Relaxed surfaces of LuNi4Ag (F-43m)

Miller indices refer to the conventional cell with roughly a = 6.9 Å. A slab's termination, or an adsorbate's site, needn't be the most stable one. Unless it was free, the lattice is the bulk crystal's, which may come from another functional.

A (111) slab (2 Ag, 2 Lu and 8 Ni atoms, net moment 1.8 μB), relaxed in RPBE with the first 6 atoms held:
12
Lattice="4.9551 0 0 -2.4776 4.2913 0 0 0 21.8164" pbc="T T F"
Ag 2.478 1.43 6.409
Ni 0 2.861 6.91
Lu 0 0 7.41
Ni 2.478 0.005 8.901
Ni 1.243 2.143 8.901
Ni 3.712 2.143 8.901
Ag 0 0 10.397
Ni 2.478 1.43 10.909
Lu 0 2.861 11.464
Ni 1.241 0.716 12.871
Ni 3.714 0.716 12.871
Ni 2.478 2.858 12.871

A (111) slab (2 Ag, 2 Lu and 8 Ni atoms, net moment 1.8 μB), relaxed in RPBE with the first 6 atoms held:
12
Lattice="4.9551 0 0 -2.4776 4.2913 0 0 0 21.8164" pbc="T T F"
Ni 1.241 0.716 6.446
Ni 3.714 0.716 6.446
Ni 2.478 2.859 6.446
Lu 0 2.861 7.889
Ni 2.478 1.43 8.4
Ag 0 0 8.901
Ni 2.478 0.002 10.416
Ni 1.24 2.145 10.416
Ni 3.715 2.145 10.416
Lu 0 0 11.905
Ni 0 2.861 12.408
Ag 2.478 1.43 12.906

A (111) slab with N added as an adsorbate (2 Ag, 2 Lu, 1 N and 8 Ni atoms, net moment 0.3 μB), relaxed in RPBE with the first 6 atoms held:
13
Lattice="4.9551 0 0 -2.4776 4.2913 0 0 0 21.8164" pbc="T T F"
Ag 2.478 1.43 6.409
Ni 0 2.861 6.91
Lu 0 0 7.41
Ni 2.478 0.005 8.901
Ni 1.243 2.143 8.901
Ni 3.712 2.143 8.901
Ag 0 0 10.39
Ni 2.478 1.43 10.918
Lu 0 2.861 11.46
Ni 1.278 0.738 12.97
Ni 3.677 0.738 12.97
Ni 2.478 2.816 12.97
N 0 0 13.905
